Relaxed structures from a DFT study of one Ag atom on free-standing monolayer 1H-MoS2 with one S vacancy in the upper face, at 2% biaxial tension

They can include metastable forms and reference structures, such as a clean host or a free molecule. Learned potentials proposed many of the starting structures, and made any amorphous part.

A slab (AgMo27S53, net moment 1 μB), relaxed in r2SCAN+rVV10:
81
Lattice="14.5613 8.407 0 -14.5613 8.407 0 0 0 17" pbc="T T F"
S -1.636 2.829 6.704
S 1.628 2.792 6.731
S 0 5.611 6.75
S -11.332 8.421 6.734
S 11.313 8.408 6.724
S -1.632 13.996 6.717
S 1.639 13.981 6.701
S -4.858 2.806 6.755
S 4.85 2.801 6.773
S -9.703 5.603 6.752
S -6.474 5.609 6.759
S -3.244 5.618 6.752
S 3.239 5.597 6.765
S 6.471 5.6 6.769
S 9.704 5.604 6.76
S -8.098 8.414 6.766
S -4.861 8.414 6.765
S -1.622 8.411 6.756
S 1.622 8.403 6.757
S 4.859 8.398 6.765
S 8.091 8.406 6.761
S 14.553 8.401 6.754
S -6.477 11.211 6.769
S -3.24 11.209 6.758
S 0.001 11.203 6.752
S 3.245 11.196 6.751
S 6.474 11.205 6.758
Mo -1.63 0.989 8.218
Mo 0.033 14.897 8.206
Mo 1.604 0.935 8.259
Mo -6.473 3.739 8.293
Mo -3.234 3.747 8.282
Mo -0.005 3.722 8.267
Mo 3.227 3.728 8.302
Mo 6.468 3.735 8.309
Mo -8.093 6.541 8.295
Mo -4.857 6.543 8.297
Mo -1.622 6.541 8.288
Mo 1.618 6.536 8.293
Mo 4.853 6.533 8.305
Mo 8.092 6.539 8.3
Mo 11.338 6.546 8.277
Mo -9.722 9.34 8.303
Mo -6.479 9.343 8.305
Mo -3.238 9.345 8.298
Mo 0.001 9.339 8.291
Mo 3.239 9.336 8.296
Mo 6.476 9.339 8.299
Mo 9.715 9.344 8.289
Mo -4.853 12.146 8.299
Mo -1.615 12.146 8.284
Mo 1.628 12.139 8.279
Mo 4.853 12.14 8.289
Mo 3.22 14.949 8.269
S -4.848 2.807 9.822
S -1.599 2.79 9.81
S 1.576 2.766 9.815
S 4.845 2.799 9.842
S -6.475 5.606 9.832
S -3.235 5.606 9.828
S -0.003 5.591 9.814
S 3.227 5.598 9.837
S 6.474 5.606 9.842
S 9.724 5.614 9.825
S -11.384 8.394 9.813
S -8.102 8.403 9.838
S -4.856 8.41 9.836
S -1.616 8.406 9.829
S 1.617 8.404 9.83
S 4.856 8.405 9.836
S 8.102 8.409 9.833
S 11.385 8.421 9.796
S -6.47 11.212 9.842
S -3.229 11.218 9.831
S 0.005 11.212 9.819
S 3.236 11.21 9.827
S 6.471 11.212 9.83
S 1.611 14.033 9.805
S 4.839 14.017 9.816
S -1.578 14.052 9.794
Ag -0.032 16.788 10.299

A slab (AgMo27S53, net moment 1 μB), relaxed in r2SCAN+rVV10:
81
Lattice="14.5613 8.407 0 -14.5613 8.407 0 0 0 17" pbc="T T F"
S -1.63 2.813 6.732
S 1.633 2.856 6.702
S 9.7 5.626 6.75
S -11.31 8.428 6.721
S 11.329 8.444 6.732
S -1.638 14.004 6.701
S 1.626 14.022 6.72
S 0.007 0.017 6.754
S -4.853 2.824 6.772
S 4.857 2.829 6.753
S -9.707 5.627 6.76
S -6.473 5.623 6.769
S -3.24 5.618 6.765
S -0.003 5.633 6.75
S 3.242 5.642 6.751
S 6.471 5.633 6.757
S -8.091 8.428 6.759
S -4.86 8.42 6.764
S -1.624 8.426 6.757
S 1.62 8.435 6.757
S 4.858 8.438 6.764
S 8.094 8.437 6.765
S -6.476 11.227 6.757
S -3.247 11.218 6.75
S -0.003 11.226 6.753
S 3.236 11.233 6.759
S 6.475 11.234 6.769
Mo 1.636 1.012 8.212
Mo -0.041 14.924 8.212
Mo -1.61 0.951 8.259
Mo -3.229 3.749 8.302
Mo 0.003 3.744 8.267
Mo -6.471 3.758 8.309
Mo 3.232 3.771 8.28
Mo 6.471 3.763 8.292
Mo -11.34 6.57 8.277
Mo -8.094 6.562 8.299
Mo -4.855 6.555 8.304
Mo -1.62 6.558 8.293
Mo 1.62 6.564 8.288
Mo 4.855 6.567 8.296
Mo 8.091 6.563 8.293
Mo 11.339 6.565 8.267
Mo -9.714 9.367 8.287
Mo -6.477 9.361 8.299
Mo -3.241 9.359 8.296
Mo -0.004 9.362 8.291
Mo 3.235 9.369 8.298
Mo 6.476 9.367 8.304
Mo 9.719 9.362 8.302
Mo -4.856 12.162 8.288
Mo -1.63 12.162 8.279
Mo 1.611 12.17 8.286
Mo 4.85 12.169 8.299
S -4.847 2.821 9.841
S -1.578 2.785 9.814
S 1.599 2.811 9.807
S 4.846 2.829 9.82
S -9.726 5.637 9.825
S -6.476 5.628 9.841
S -3.228 5.62 9.836
S 0.001 5.613 9.814
S 3.233 5.629 9.827
S 6.473 5.629 9.831
S 9.72 5.632 9.814
S -11.384 8.445 9.795
S -8.103 8.432 9.832
S -4.858 8.427 9.836
S -1.619 8.426 9.83
S 1.614 8.429 9.829
S 4.853 8.433 9.836
S 8.098 8.426 9.836
S 11.378 8.414 9.814
S -6.473 11.235 9.829
S -3.239 11.232 9.826
S -0.008 11.235 9.82
S 3.226 11.242 9.832
S 6.467 11.234 9.841
S -1.617 14.056 9.807
S 1.574 14.077 9.795
Ag -14.526 8.405 10.299

A slab (AgMo27S53, net moment 1 μB), relaxed in r2SCAN+rVV10:
81
Lattice="14.5613 8.407 0 -14.5613 8.407 0 0 0 17" pbc="T T F"
Ag -1.592 15.892 6.026
S -1.633 2.832 7.836
S 1.633 2.804 7.848
S -11.316 8.419 7.848
S 1.636 13.984 7.837
S -4.86 2.817 7.888
S 4.856 2.804 7.898
S -9.698 5.603 7.884
S -6.47 5.611 7.895
S -3.24 5.615 7.891
S 0.003 5.614 7.884
S 3.24 5.603 7.896
S 6.468 5.602 7.903
S 9.703 5.602 7.893
S -8.089 8.411 7.895
S -4.858 8.408 7.902
S -1.619 8.407 7.895
S 1.623 8.405 7.896
S 4.852 8.402 7.902
S 8.076 8.405 7.891
S 11.318 8.406 7.853
S 14.544 8.397 7.879
S -6.476 11.208 7.903
S -3.244 11.198 7.891
S 0.009 11.197 7.889
S 3.242 11.201 7.891
S 6.471 11.208 7.895
S -1.622 14.006 7.854
Mo 1.604 0.926 9.346
Mo -1.611 0.991 9.344
Mo 0.053 14.924 9.345
Mo -6.472 3.741 9.428
Mo -3.228 3.74 9.418
Mo 0 3.72 9.394
Mo 3.228 3.727 9.423
Mo 6.469 3.735 9.439
Mo -11.339 6.547 9.394
Mo -8.091 6.542 9.428
Mo -4.854 6.54 9.436
Mo -1.618 6.537 9.427
Mo 1.62 6.536 9.429
Mo 4.851 6.534 9.439
Mo 8.091 6.54 9.431
Mo 11.335 6.544 9.413
Mo -9.719 9.339 9.422
Mo -6.477 9.341 9.439
Mo -3.236 9.341 9.434
Mo 0.004 9.338 9.428
Mo 3.237 9.341 9.436
Mo 6.471 9.34 9.433
Mo 9.703 9.35 9.406
Mo -4.852 12.144 9.431
Mo -1.612 12.135 9.407
Mo 1.625 12.148 9.418
Mo 4.853 12.144 9.426
S 1.575 2.736 10.928
S -1.578 2.774 10.944
S -9.725 5.618 10.948
S 0.003 5.583 10.949
S -11.404 8.403 10.928
S 11.39 8.429 10.912
S -1.566 14.057 10.912
S 1.614 14.061 10.944
S -4.846 2.799 10.954
S 4.84 2.794 10.966
S -6.475 5.606 10.969
S -3.23 5.598 10.966
S 3.226 5.59 10.969
S 6.474 5.605 10.974
S 9.723 5.614 10.96
S -8.107 8.406 10.969
S -4.854 8.408 10.974
S -1.614 8.404 10.967
S 1.617 8.403 10.969
S 4.854 8.406 10.974
S 8.104 8.414 10.963
S -6.47 11.211 10.974
S -3.223 11.218 10.964
S 0.001 11.218 10.955
S 3.234 11.218 10.966
S 6.471 11.214 10.966

A slab (AgMo27S53, net moment 1 μB), relaxed in r2SCAN+rVV10:
81
Lattice="14.5613 8.407 0 -14.5613 8.407 0 0 0 17" pbc="T T F"
Ag 12.972 9.307 6.073
S -4.866 2.81 7.829
S 1.638 2.797 7.796
S -1.627 2.87 7.768
S -9.702 5.602 7.831
S -6.475 5.612 7.842
S -3.246 5.629 7.835
S 0.012 5.626 7.831
S 3.243 5.606 7.846
S -11.317 8.42 7.797
S -8.093 8.411 7.847
S -1.619 8.412 7.845
S 1.625 8.41 7.846
S 8.073 8.402 7.84
S 11.275 8.378 7.781
S -9.704 11.208 7.849
S -3.243 11.2 7.841
S 0.004 11.199 7.837
S 3.243 11.198 7.839
S 6.468 11.205 7.843
S -4.865 13.992 7.837
S -1.625 13.986 7.786
S 1.636 13.973 7.775
S 0.021 16.791 7.807
S 6.469 5.599 7.853
S -4.861 8.413 7.852
S 4.854 8.401 7.853
S -6.479 11.203 7.853
Mo -1.616 0.979 9.27
Mo 0.013 3.728 9.334
Mo -12.957 9.327 9.302
Mo -3.219 14.933 9.342
Mo 0.037 14.916 9.268
Mo 3.216 14.953 9.34
Mo -6.473 3.739 9.371
Mo -3.239 3.747 9.351
Mo 3.23 3.727 9.37
Mo -8.096 6.54 9.377
Mo -4.857 6.543 9.382
Mo -1.617 6.539 9.373
Mo 1.623 6.54 9.378
Mo 4.854 6.534 9.39
Mo 8.094 6.536 9.38
Mo -9.723 9.337 9.375
Mo -6.481 9.339 9.391
Mo -3.237 9.342 9.385
Mo 0.003 9.341 9.379
Mo 3.238 9.342 9.387
Mo 6.473 9.339 9.384
Mo 9.705 9.346 9.352
Mo -8.093 12.139 9.391
Mo -4.856 12.138 9.381
Mo -1.614 12.145 9.358
Mo 1.625 12.146 9.363
Mo 4.851 12.143 9.374
S 11.402 8.415 10.843
S 1.575 2.741 10.876
S -4.843 2.8 10.896
S -1.581 2.766 10.86
S 4.838 2.794 10.917
S -6.478 5.603 10.914
S -3.232 5.596 10.908
S 0.004 5.584 10.894
S 3.228 5.59 10.918
S 6.477 5.604 10.925
S -11.407 8.396 10.882
S -8.111 8.402 10.92
S -4.856 8.407 10.924
S -1.615 8.403 10.916
S 1.618 8.406 10.92
S 4.856 8.406 10.925
S 8.108 8.41 10.911
S -6.473 11.208 10.927
S -3.225 11.219 10.914
S 0.002 11.221 10.903
S 3.233 11.22 10.915
S 6.472 11.214 10.914
S -4.83 14.017 10.902
S 4.829 14.023 10.896
S -1.566 14.062 10.859
S 1.597 14.063 10.878

A slab (AgMo27S53, net moment 1 μB), relaxed in r2SCAN+rVV10:
81
Lattice="14.5613 8.407 0 -14.5613 8.407 0 0 0 17" pbc="T T F"
Ag 0.002 1.79 6.024
S -1.629 2.827 7.835
S -1.636 13.992 7.84
S 1.642 13.972 7.818
S -0.015 0.007 7.877
S 1.623 2.784 7.864
S -9.699 5.601 7.88
S -6.475 5.612 7.893
S -3.248 5.627 7.886
S 0.001 5.613 7.886
S 3.243 5.608 7.896
S 6.473 5.603 7.904
S 9.701 5.601 7.892
S -11.332 8.422 7.859
S -8.098 8.414 7.899
S -4.864 8.417 7.901
S -1.623 8.414 7.893
S 1.623 8.406 7.894
S 4.86 8.402 7.901
S 8.088 8.405 7.895
S 11.306 8.402 7.851
S -9.701 11.208 7.902
S -6.477 11.21 7.904
S -3.243 11.207 7.891
S 0.001 11.201 7.882
S 3.247 11.194 7.884
S 6.474 11.204 7.893
S 9.694 11.212 7.886
Mo -1.631 0.972 9.342
Mo 0.043 14.914 9.303
Mo -6.474 3.74 9.426
Mo -3.242 3.748 9.404
Mo -0.003 3.727 9.405
Mo 3.237 3.733 9.42
Mo 6.469 3.736 9.441
Mo -8.096 6.542 9.427
Mo -4.859 6.546 9.431
Mo -1.622 6.541 9.423
Mo 1.619 6.537 9.428
Mo 4.854 6.536 9.438
Mo 8.094 6.539 9.434
Mo 11.339 6.546 9.403
Mo -12.966 9.314 9.382
Mo -9.728 9.339 9.43
Mo -6.482 9.344 9.44
Mo -3.239 9.347 9.434
Mo 0.001 9.341 9.425
Mo 3.239 9.339 9.432
Mo 6.477 9.339 9.435
Mo 9.716 9.342 9.418
Mo -4.854 12.146 9.433
Mo -1.615 12.149 9.409
Mo 1.627 12.143 9.405
Mo 4.853 12.141 9.422
Mo 3.219 14.95 9.389
S 1.578 2.746 10.932
S -1.597 2.773 10.93
S -11.403 8.382 10.945
S 11.394 8.414 10.926
S 0.004 11.222 10.949
S 4.831 14.02 10.944
S -1.558 14.069 10.905
S 1.596 14.056 10.92
S -4.843 2.806 10.952
S 4.838 2.799 10.97
S -6.478 5.607 10.966
S -3.237 5.6 10.959
S -0.002 5.592 10.951
S 3.229 5.592 10.968
S 6.476 5.606 10.976
S -8.111 8.404 10.97
S -4.858 8.412 10.972
S -1.617 8.408 10.964
S 1.617 8.406 10.966
S 4.857 8.407 10.973
S 8.106 8.409 10.968
S -6.471 11.213 10.976
S -3.225 11.224 10.964
S 3.232 11.217 10.959
S 6.471 11.214 10.965
S -4.831 14.022 10.957

A slab (AgMo27S53, net moment 1 μB), relaxed in r2SCAN+rVV10:
81
Lattice="14.5613 8.407 0 -14.5613 8.407 0 0 0 17" pbc="T T F"
S -0.689 16.403 6.56
S 11.026 8.313 7.02
S -1.851 13.783 7.016
S -1.581 2.799 7.09
S 1.628 14.013 7.08
S 1.741 3.081 7.203
S -6.396 5.534 7.229
S -9.635 5.577 7.218
S -3.202 5.575 7.211
S 0.019 5.674 7.239
S 3.237 5.875 7.211
S -7.885 8.278 7.206
S -11.085 8.384 7.206
S -1.621 8.414 7.229
S 7.983 8.368 7.216
S 1.593 8.512 7.232
S -3.331 11.127 7.214
S -0.035 11.219 7.186
S 3.232 11.248 7.208
S 6.488 11.203 7.225
S 9.709 11.172 7.185
S -5.024 13.91 7.174
S 6.388 5.565 7.28
S -4.81 8.35 7.256
S 4.836 8.484 7.258
S -6.557 11.156 7.277
S 4.729 2.738 7.388
Ag -13.595 8.962 7.829
Mo 12.737 9.147 8.385
Mo -0.26 14.845 8.366
Mo -3.363 14.867 8.611
Mo -3.191 3.659 8.692
Mo 0.015 3.761 8.725
Mo 9.64 9.286 8.703
Mo -1.709 12.104 8.701
Mo 1.576 12.208 8.691
Mo 3.264 14.912 8.709
Mo 6.425 3.712 8.839
Mo 3.2 4.191 8.845
Mo -7.978 6.458 8.785
Mo -4.799 6.469 8.778
Mo -1.613 6.545 8.759
Mo 8.018 6.508 8.768
Mo 4.84 6.648 8.821
Mo 1.612 6.689 8.793
Mo -9.372 9.086 8.836
Mo -6.405 9.273 8.816
Mo -3.229 9.308 8.783
Mo -0.029 9.399 8.761
Mo 3.207 9.428 8.78
Mo 6.458 9.369 8.783
Mo -4.921 12.089 8.767
Mo 4.87 12.143 8.753
Mo 8.133 12.093 8.758
Mo 2.931 1.724 8.87
S -1.547 2.541 10.096
S 11.347 8.313 10.125
S -1.68 14.068 10.117
S 1.416 14.192 10.09
S 4.744 2.74 10.336
S -6.386 5.506 10.323
S -3.176 5.501 10.281
S -0.015 5.625 10.275
S 6.442 5.604 10.347
S -4.779 8.335 10.336
S -1.605 8.41 10.312
S 8.074 8.387 10.298
S 1.574 8.541 10.329
S 4.84 8.523 10.34
S 9.772 11.136 10.258
S -6.495 11.179 10.345
S -3.268 11.198 10.299
S 6.49 11.224 10.309
S -0.036 11.297 10.255
S 3.184 11.315 10.28
S -4.886 13.988 10.258
S 4.86 13.984 10.273
S 1.643 3.065 10.379
S 3.216 5.904 10.441
S -7.875 8.244 10.429
S -11.143 8.3 10.351

A slab (AgMo27S53, net moment 1 μB), relaxed in r2SCAN+rVV10:
81
Lattice="14.5613 8.407 0 -14.5613 8.407 0 0 0 17" pbc="T T F"
Ag -12.969 9.298 6.071
S -1.641 2.779 7.797
S 1.625 2.855 7.77
S -3.247 5.588 7.848
S -0.015 5.609 7.833
S 3.243 5.612 7.838
S 6.472 5.595 7.846
S -11.279 8.362 7.783
S -8.077 8.385 7.844
S -1.629 8.393 7.849
S 1.616 8.394 7.847
S 8.09 8.393 7.849
S 11.315 8.402 7.798
S -9.699 11.201 7.832
S -6.472 11.187 7.846
S -3.248 11.179 7.842
S -0.008 11.181 7.838
S 3.24 11.182 7.843
S -4.862 13.991 7.834
S -1.639 13.955 7.776
S 1.624 13.968 7.786
S 4.863 13.975 7.84
S -0.022 16.773 7.806
S -6.472 5.582 7.856
S -4.858 8.384 7.857
S 4.858 8.396 7.855
S 6.477 11.186 7.856
S 9.701 11.19 7.851
Mo 1.611 0.963 9.27
Mo -0.016 3.711 9.336
Mo 12.956 9.309 9.303
Mo -3.218 14.936 9.341
Mo -0.038 14.897 9.267
Mo 3.216 14.916 9.343
Mo -3.232 3.709 9.372
Mo 3.236 3.73 9.354
Mo -8.097 6.519 9.383
Mo -4.857 6.516 9.394
Mo -1.627 6.523 9.38
Mo 1.614 6.522 9.376
Mo 4.854 6.526 9.386
Mo 8.093 6.523 9.38
Mo -9.709 9.33 9.355
Mo -6.476 9.322 9.388
Mo -3.242 9.324 9.39
Mo -0.007 9.323 9.382
Mo 3.233 9.325 9.388
Mo 6.478 9.322 9.394
Mo 9.721 9.32 9.377
Mo -8.092 12.129 9.375
Mo -4.855 12.126 9.378
Mo -1.628 12.127 9.364
Mo 1.611 12.127 9.359
Mo 4.853 12.12 9.383
Mo 8.09 12.122 9.393
S -11.407 8.398 10.843
S -1.577 2.722 10.877
S 1.576 2.748 10.863
S -6.48 5.586 10.928
S -3.231 5.572 10.921
S -0.008 5.566 10.897
S 3.228 5.579 10.911
S 6.475 5.586 10.918
S -8.113 8.393 10.914
S -4.86 8.388 10.929
S -1.621 8.388 10.923
S 1.611 8.386 10.919
S 4.852 8.391 10.927
S 8.108 8.385 10.922
S 11.405 8.378 10.882
S -9.723 11.19 10.9
S -6.476 11.198 10.918
S -3.236 11.202 10.918
S -0.005 11.204 10.905
S 3.222 11.202 10.916
S 6.47 11.191 10.929
S 9.721 11.183 10.919
S -4.831 14.007 10.898
S -1.598 14.044 10.877
S 1.564 14.044 10.86
S 4.826 14 10.904
